Relaxed structures: Cmcm BaPdS2(110) on P63mc ZnO(0001)A

2 cells of BaPdS2(110) on 8 of ZnO(0001)A, with [1-10] along [11-20]; the film is strained by +2.3% and −0.1% in the plane and −0.6% along its normal. The learned potential PET-MAD placed the film on the substrate, for up to three pairs of terminations. DFT then relaxed up to 6 Å on each side of the interface, with the rest of the substrate held and the rest of the film rigid, and the same atoms of each slab alone.

The interface (16 Ba, 72 O, 16 Pd, 32 S and 72 Zn atoms), relaxed in r2SCAN+rVV10:
208
Lattice="6.4641 0 0 0 11.1961 0 0 0 60.48" pbc="T T F"
Zn 4.852 2.805 7.845
Zn 1.62 8.403 7.845
O 4.848 1.049 8.678
O 3.323 3.683 8.682
O 6.37 3.686 8.68
O 1.616 6.647 8.678
O 0.091 9.281 8.682
O 3.138 9.284 8.68
O 1.618 0.936 8.761
O 4.85 6.534 8.761
Zn 1.617 4.669 9.083
Zn 4.849 10.267 9.083
Zn 0.112 1.801 9.454
Zn 3.119 1.805 9.452
Zn 4.846 4.797 9.457
Zn 3.344 7.399 9.454
Zn 6.351 7.403 9.452
Zn 1.614 10.395 9.457
O 1.617 4.664 11.157
O 4.849 10.262 11.157
O 3.227 1.868 11.399
O 6.459 1.868 11.398
O 4.847 4.663 11.4
O 3.227 7.466 11.398
O 6.46 7.466 11.399
O 1.615 10.261 11.4
Zn 4.846 0.889 11.947
Zn 0.038 3.752 11.949
Zn 3.193 3.752 11.949
Zn 1.614 6.487 11.947
Zn 3.27 9.35 11.949
Zn 6.425 9.35 11.949
Zn 1.614 0.933 11.991
Zn 4.846 6.531 11.991
O 1.616 0.933 13.934
O 4.848 0.933 13.934
O 0 3.732 13.934
O 3.232 3.732 13.934
O 1.616 6.531 13.934
O 4.848 6.531 13.934
O 0 9.33 13.934
O 3.232 9.33 13.934
Zn 0 1.866 14.559
Zn 3.232 1.866 14.559
Zn 1.616 4.665 14.559
Zn 4.848 4.665 14.559
Zn 0 7.464 14.559
Zn 3.232 7.464 14.559
Zn 1.616 10.263 14.559
Zn 4.848 10.263 14.559
O 0 1.866 16.535
O 3.232 1.866 16.535
O 1.616 4.665 16.535
O 4.848 4.665 16.535
O 0 7.464 16.535
O 3.232 7.464 16.535
O 1.616 10.263 16.535
O 4.848 10.263 16.535
Zn 1.616 0.933 17.16
Zn 4.848 0.933 17.16
Zn 0 3.732 17.16
Zn 3.232 3.732 17.16
Zn 1.616 6.531 17.16
Zn 4.848 6.531 17.16
Zn 0 9.33 17.16
Zn 3.232 9.33 17.16
O 1.616 0.933 19.135
O 4.848 0.933 19.135
O 0 3.732 19.135
O 3.232 3.732 19.135
O 1.616 6.531 19.135
O 4.848 6.531 19.135
O 0 9.33 19.135
O 3.232 9.33 19.135
Zn 0 1.866 19.761
Zn 3.232 1.866 19.761
Zn 1.616 4.665 19.761
Zn 4.848 4.665 19.761
Zn 0 7.464 19.761
Zn 3.232 7.464 19.761
Zn 1.616 10.263 19.761
Zn 4.848 10.263 19.761
O 0 1.866 21.736
O 3.232 1.866 21.736
O 1.616 4.665 21.736
O 4.848 4.665 21.736
O 0 7.464 21.736
O 3.232 7.464 21.736
O 1.616 10.263 21.736
O 4.848 10.263 21.736
Zn 1.616 0.933 22.362
Zn 4.848 0.933 22.362
Zn 0 3.732 22.362
Zn 3.232 3.732 22.362
Zn 1.616 6.531 22.362
Zn 4.848 6.531 22.362
Zn 0 9.33 22.362
Zn 3.232 9.33 22.362
O 1.616 0.933 24.337
O 4.848 0.933 24.337
O 0 3.732 24.337
O 3.232 3.732 24.337
O 1.616 6.531 24.337
O 4.848 6.531 24.337
O 0 9.33 24.337
O 3.232 9.33 24.337
Zn 0 1.866 24.963
Zn 3.232 1.866 24.963
Zn 1.616 4.665 24.963
Zn 4.848 4.665 24.963
Zn 0 7.464 24.963
Zn 3.232 7.464 24.963
Zn 1.616 10.263 24.963
Zn 4.848 10.263 24.963
O 3.227 1.834 26.917
O 1.583 4.675 26.891
O 4.775 4.657 26.938
O 3.212 7.482 26.907
O 1.707 10.245 26.935
O 4.903 10.27 26.943
O 6.442 1.838 26.99
O 0.017 7.476 26.977
Zn 1.638 0.9 27.539
Zn 6.448 3.772 27.503
Zn 4.812 6.548 27.455
Zn 4.781 0.895 27.648
Zn 3.13 3.682 27.56
Zn 1.669 6.492 27.587
Zn 3.32 9.308 27.635
Zn 0.063 9.395 27.58
O 3.017 3.665 29.478
O 6.327 3.769 29.453
O 1.649 6.539 29.539
O 4.793 6.588 29.464
O 0.311 9.316 29.546
O 1.594 0.896 29.556
O 4.754 1.048 29.643
Zn 0.002 7.453 29.636
O 3.474 9.249 29.567
Zn 6.45 1.914 29.664
Zn 4.627 4.641 29.771
Zn 1.938 10.233 30.148
Zn 3.147 1.941 30.334
Zn 3.186 7.474 30.292
Ba 5.225 10.319 31.267
Ba 1.347 4.727 31.377
S 4.657 4.813 32.026
S 2.286 10.374 32.501
S 2.562 7.286 32.648
S 2.536 2.248 32.661
Pd 4.346 3.353 33.727
Pd 4.347 6.212 33.765
Pd 3.491 0.584 33.88
Pd 3.48 8.965 33.879
S 5.436 10.377 34.417
S 6.037 4.763 34.625
Ba 0.735 1.907 35.626
Ba 0.734 7.637 35.628
S 3.949 2.046 35.705
S 3.938 7.518 35.73
Ba 4.512 4.779 37.383
Ba 4.512 10.377 37.383
S 1.301 4.774 37.476
S 1.301 10.372 37.476
S 5.99 1.997 38.601
S 5.99 7.595 38.601
Pd 1.289 0.576 39.388
Pd 1.29 3.375 39.385
Pd 1.289 6.174 39.388
Pd 1.29 8.973 39.385
S 3.054 4.758 40.166
S 3.054 10.356 40.166
S 1.275 1.981 41.298
S 1.275 7.579 41.298
Ba 4.531 1.973 41.388
Ba 4.531 7.571 41.388
Ba 1.766 4.779 43.068
Ba 1.766 10.377 43.068
S 5.019 4.774 43.161
S 5.019 10.372 43.161
S 3.244 1.997 44.286
S 3.244 7.595 44.286
Pd 5.007 0.576 45.073
Pd 5.008 3.375 45.07
Pd 5.007 6.174 45.073
Pd 5.008 8.973 45.07
S 0.308 4.758 45.851
S 0.308 10.356 45.851
S 4.993 1.981 46.983
S 4.993 7.579 46.983
Ba 1.785 1.973 47.074
Ba 1.785 7.571 47.074
Ba 5.441 4.773 48.728
Ba 5.441 10.371 48.728
S 2.257 4.776 48.833
S 2.257 10.374 48.833
S 0.442 1.977 49.94
S 0.442 7.575 49.94
Pd 2.17 0.571 50.791
Pd 2.175 3.38 50.788
Pd 2.17 6.169 50.791
Pd 2.175 8.978 50.788
S 3.954 4.777 51.619
S 3.954 10.376 51.619
Ba 5.155 1.972 52.439
Ba 5.155 7.57 52.439
S 2.017 1.979 52.667
S 2.017 7.577 52.667

The strained slab of Cmcm BaPdS2(110) alone (16 Ba, 16 Pd and 32 S atoms), relaxed in r2SCAN+rVV10:
64
Lattice="6.4641 0 0 0 11.1961 0 0 0 34.56" pbc="T T F"
S 4.252 4.749 6.856
S 4.253 10.347 6.856
Ba 1.119 4.747 7.094
Ba 1.12 10.345 7.094
S 2.325 1.949 7.882
S 2.325 7.547 7.882
Pd 4.103 0.556 8.717
Pd 4.104 3.342 8.716
Pd 4.103 6.154 8.717
Pd 4.105 8.94 8.716
S 5.824 4.748 9.572
S 5.824 10.347 9.571
S 4.027 1.95 10.66
S 4.028 7.548 10.66
Ba 0.84 1.948 10.771
Ba 0.842 7.547 10.772
Ba 4.499 4.752 12.433
Ba 4.499 10.35 12.433
S 1.287 4.746 12.527
S 1.287 10.344 12.527
S 5.977 1.969 13.652
S 5.977 7.567 13.652
Pd 1.275 0.549 14.438
Pd 1.277 3.347 14.435
Pd 1.275 6.147 14.438
Pd 1.277 8.945 14.435
S 3.041 4.73 15.217
S 3.041 10.328 15.217
S 1.262 1.954 16.348
S 1.262 7.552 16.348
Ba 4.518 1.946 16.439
Ba 4.518 7.544 16.439
Ba 1.753 4.752 18.118
Ba 1.753 10.35 18.118
S 5.005 4.746 18.212
S 5.005 10.344 18.212
S 3.231 1.969 19.337
S 3.231 7.567 19.337
Pd 4.993 0.549 20.123
Pd 4.995 3.347 20.12
Pd 4.993 6.147 20.123
Pd 4.995 8.945 20.12
S 0.295 4.73 20.902
S 0.295 10.328 20.902
S 4.98 1.954 22.033
S 4.98 7.552 22.033
Ba 1.772 1.946 22.124
Ba 1.772 7.544 22.124
Ba 5.428 4.745 23.778
Ba 5.428 10.343 23.778
S 2.244 4.748 23.883
S 2.244 10.347 23.883
S 0.429 1.95 24.99
S 0.429 7.548 24.99
Pd 2.156 0.544 25.842
Pd 2.162 3.353 25.838
Pd 2.156 6.142 25.842
Pd 2.162 8.951 25.838
S 3.941 4.75 26.669
S 3.941 10.348 26.669
Ba 5.142 1.944 27.489
Ba 5.142 7.542 27.489
S 2.004 1.952 27.717
S 2.004 7.55 27.717

The interface (16 Ba, 72 O, 16 Pd, 32 S and 72 Zn atoms), relaxed in r2SCAN+rVV10:
208
Lattice="6.4641 0 0 0 11.1961 0 0 0 57.6" pbc="T T F"
O 1.612 0.902 6.541
O 6.432 3.749 6.546
O 3.259 3.75 6.544
O 4.845 6.5 6.541
O 0.027 9.348 6.544
O 3.2 9.347 6.546
Zn 4.846 4.667 7.05
Zn 1.614 10.265 7.05
Zn 0.236 2.005 7.122
Zn 2.99 2.005 7.119
Zn 1.613 4.393 7.112
Zn 3.468 7.602 7.122
Zn 6.222 7.603 7.119
Zn 4.845 9.991 7.112
O 3.242 1.861 9.058
O 6.452 1.861 9.062
O 1.615 4.678 9.055
O 4.847 4.666 9.099
O 0.01 7.459 9.058
O 3.22 7.459 9.062
O 1.615 10.264 9.099
O 4.848 10.276 9.055
Zn 1.615 0.912 9.698
Zn 4.846 0.931 9.701
Zn 3.249 3.742 9.696
Zn 6.445 3.743 9.697
Zn 1.614 6.529 9.701
Zn 4.847 6.51 9.698
Zn 0.017 9.341 9.696
Zn 3.213 9.341 9.697
O 1.616 0.933 11.668
O 4.848 0.933 11.668
O 0 3.732 11.668
O 3.232 3.732 11.668
O 1.616 6.531 11.668
O 4.848 6.531 11.668
O 0 9.33 11.668
O 3.232 9.33 11.668
Zn 0 1.866 12.293
Zn 3.232 1.866 12.293
Zn 1.616 4.665 12.293
Zn 4.848 4.665 12.293
Zn 0 7.464 12.293
Zn 3.232 7.464 12.293
Zn 1.616 10.263 12.293
Zn 4.848 10.263 12.293
O 0 1.866 14.269
O 3.232 1.866 14.269
O 1.616 4.665 14.269
O 4.848 4.665 14.269
O 0 7.464 14.269
O 3.232 7.464 14.269
O 1.616 10.263 14.269
O 4.848 10.263 14.269
Zn 1.616 0.933 14.894
Zn 4.848 0.933 14.894
Zn 0 3.732 14.894
Zn 3.232 3.732 14.894
Zn 1.616 6.531 14.894
Zn 4.848 6.531 14.894
Zn 0 9.33 14.894
Zn 3.232 9.33 14.894
O 1.616 0.933 16.87
O 4.848 0.933 16.87
O 0 3.732 16.87
O 3.232 3.732 16.87
O 1.616 6.531 16.87
O 4.848 6.531 16.87
O 0 9.33 16.87
O 3.232 9.33 16.87
Zn 0 1.866 17.495
Zn 3.232 1.866 17.495
Zn 1.616 4.665 17.495
Zn 4.848 4.665 17.495
Zn 0 7.464 17.495
Zn 3.232 7.464 17.495
Zn 1.616 10.263 17.495
Zn 4.848 10.263 17.495
O 0 1.866 19.47
O 3.232 1.866 19.47
O 1.616 4.665 19.47
O 4.848 4.665 19.47
O 0 7.464 19.47
O 3.232 7.464 19.47
O 1.616 10.263 19.47
O 4.848 10.263 19.47
Zn 1.616 0.933 20.096
Zn 4.848 0.933 20.096
Zn 0 3.732 20.096
Zn 3.232 3.732 20.096
Zn 1.616 6.531 20.096
Zn 4.848 6.531 20.096
Zn 0 9.33 20.096
Zn 3.232 9.33 20.096
O 1.616 0.933 22.071
O 4.848 0.933 22.071
O 0 3.732 22.071
O 3.232 3.732 22.071
O 1.616 6.531 22.071
O 4.848 6.531 22.071
O 0 9.33 22.071
O 3.232 9.33 22.071
Zn 0 1.866 22.697
Zn 3.232 1.866 22.697
Zn 1.616 4.665 22.697
Zn 4.848 4.665 22.697
Zn 0 7.464 22.697
Zn 3.232 7.464 22.697
Zn 1.616 10.263 22.697
Zn 4.848 10.263 22.697
O 4.832 4.763 24.643
O 4.832 10.361 24.643
O 0.002 1.818 24.672
O 3.236 1.851 24.688
O 1.624 4.641 24.658
O 0.002 7.416 24.672
O 3.236 7.449 24.688
O 1.624 10.24 24.659
Zn 6.411 3.721 25.141
Zn 6.411 9.319 25.141
Zn 3.283 3.733 25.243
Zn 3.283 9.331 25.242
Zn 1.625 0.907 25.34
Zn 1.625 6.505 25.339
Zn 4.846 0.985 25.446
Zn 4.846 6.583 25.446
O 6.276 3.704 27.063
O 6.277 9.302 27.064
O 3.359 3.774 27.194
O 3.359 9.372 27.194
O 1.622 0.713 27.316
O 1.622 6.311 27.315
O 4.836 1.079 27.477
O 4.836 6.677 27.477
Zn 1.537 4.38 27.556
Zn 1.537 9.978 27.556
Zn 4.877 4.752 27.89
Zn 4.877 10.35 27.89
Zn 0.113 1.933 27.992
Zn 0.113 7.531 27.991
Zn 3.098 7.555 28.049
Zn 3.098 1.957 28.05
O 1.555 2.854 28.983
O 1.556 8.451 28.982
S 5.561 4.76 30.189
S 5.561 10.355 30.189
Ba 2.304 4.648 30.528
Ba 2.304 10.245 30.528
S 3.727 1.895 31.127
S 3.725 7.494 31.13
Pd 5.374 3.318 32.035
Pd 5.373 8.916 32.036
Pd 5.348 0.528 32.072
Pd 5.347 6.126 32.074
S 0.589 4.707 33.015
S 0.589 10.306 33.015
S 5.236 1.945 33.98
S 5.236 7.543 33.981
Ba 2.057 1.919 34.09
Ba 2.058 7.517 34.091
Ba 5.743 4.732 35.804
Ba 5.743 10.33 35.804
S 2.531 4.737 35.897
S 2.531 10.335 35.897
S 0.756 1.916 37.022
S 0.756 7.514 37.022
Pd 2.521 0.538 37.806
Pd 2.519 3.337 37.809
Pd 2.521 6.136 37.806
Pd 2.519 8.935 37.809
S 4.285 4.753 38.587
S 4.285 10.351 38.587
S 2.506 1.932 39.719
S 2.506 7.53 39.719
Ba 5.762 1.94 39.81
Ba 5.762 7.538 39.81
Ba 2.997 4.732 41.489
Ba 2.997 10.33 41.489
S 6.249 4.737 41.583
S 6.249 10.335 41.583
S 4.474 1.916 42.707
S 4.474 7.514 42.707
Pd 6.239 0.538 43.491
Pd 6.237 3.337 43.494
Pd 6.239 6.136 43.491
Pd 6.237 8.935 43.494
S 1.538 4.753 44.273
S 1.538 10.351 44.273
S 6.223 1.932 45.404
S 6.223 7.53 45.404
Ba 3.016 1.94 45.495
Ba 3.016 7.538 45.495
Ba 0.207 4.739 47.149
Ba 0.207 10.336 47.149
S 3.488 4.735 47.254
S 3.488 10.333 47.254
S 1.673 1.936 48.361
S 1.673 7.534 48.361
Pd 3.406 0.533 49.209
Pd 3.4 3.342 49.213
Pd 3.406 6.131 49.209
Pd 3.4 8.94 49.213
S 5.185 4.734 50.04
S 5.185 10.332 50.04
Ba 6.386 1.941 50.86
Ba 6.386 7.54 50.86
S 3.248 1.934 51.088
S 3.248 7.532 51.088
